Relaxed structures: Y4Sb2Te3

In Y4Sb2Te3, every Te atom was replaced by S or Se. Each began in the structure of Y4Sb2Te3, and the atoms and the lattice relaxed within its symmetry.

Y4Sb2Te3 (P-43m), unstable to distortion according to a learned potential, relaxed in PBE (our DFT code):
{"group": "P-43m", "cell": {"a": 7.177}, "sites": [["Sb", "1a", 0, 0, 0], ["Sb", "1b", 0.5, 0.5, 0.5], ["Te", "3d", 0, 0, 0.5], ["Y", "4e", 0.2391, 0.2391, 0.2391]]}

Y4Sb2Te3 (P-43m), unstable to distortion according to a learned potential, relaxed in LDA (Quantum ESPRESSO):
{"group": "P-43m", "cell": {"a": 6.932}, "sites": [["Sb", "1a", 0, 0, 0], ["Sb", "1b", 0.5, 0.5, 0.5], ["Te", "3d", 0, 0, 0.5], ["Y", "4e", 0.2482, 0.2482, 0.2482]]}

Y4Sb2S3 (P-43m), unstable to distortion according to a learned potential, relaxed in PBE (our DFT code):
{"group": "P-43m", "cell": {"a": 6.746}, "sites": [["S", "3d", 0, 0, 0.5], ["Sb", "1a", 0, 0, 0], ["Sb", "1b", 0.5, 0.5, 0.5], ["Y", "4e", 0.2354, 0.2354, 0.2354]]}

Y4Sb2S3 (P-43m), unstable to distortion according to a learned potential, relaxed in LDA (SIESTA):
{"group": "P-43m", "cell": {"a": 6.582}, "sites": [["S", "3d", 0, 0, 0.5], ["Sb", "1a", 0, 0, 0], ["Sb", "1b", 0.5, 0.5, 0.5], ["Y", "4e", 0.2378, 0.2378, 0.2378]]}

Y4Sb2Se3 (P-43m), unstable to distortion according to a learned potential, relaxed in PBE (our DFT code):
{"group": "P-43m", "cell": {"a": 6.907}, "sites": [["Sb", "1a", 0, 0, 0], ["Sb", "1b", 0.5, 0.5, 0.5], ["Se", "3d", 0, 0, 0.5], ["Y", "4e", 0.2358, 0.2358, 0.2358]]}

Y4Sb2Se3 (P-43m), unstable to distortion according to a learned potential, relaxed in LDA (Quantum ESPRESSO):
{"group": "P-43m", "cell": {"a": 6.703}, "sites": [["Sb", "1a", 0, 0, 0], ["Sb", "1b", 0.5, 0.5, 0.5], ["Se", "3d", 0, 0, 0.5], ["Y", "4e", 0.2402, 0.2402, 0.2402]]}

Y4Sb2Se3 (P-43m), held on the lattice of Y4Sb2Te3, relaxed in PBE (our DFT code):
{"group": "P-43m", "cell": {"a": 7.177}, "sites": [["Sb", "1a", 0, 0, 0], ["Sb", "1b", 0.5, 0.5, 0.5], ["Se", "3d", 0, 0, 0.5], ["Y", "4e", 0.2306, 0.2306, 0.2306]]}

Y4Sb2Se3 (P-43m), held on the lattice of Y4Sb2Te3, relaxed in LDA (SIESTA):
{"group": "P-43m", "cell": {"a": 6.952}, "sites": [["Sb", "1a", 0, 0, 0], ["Sb", "1b", 0.5, 0.5, 0.5], ["Se", "3d", 0, 0, 0.5], ["Y", "4e", 0.2333, 0.2333, 0.2333]]}
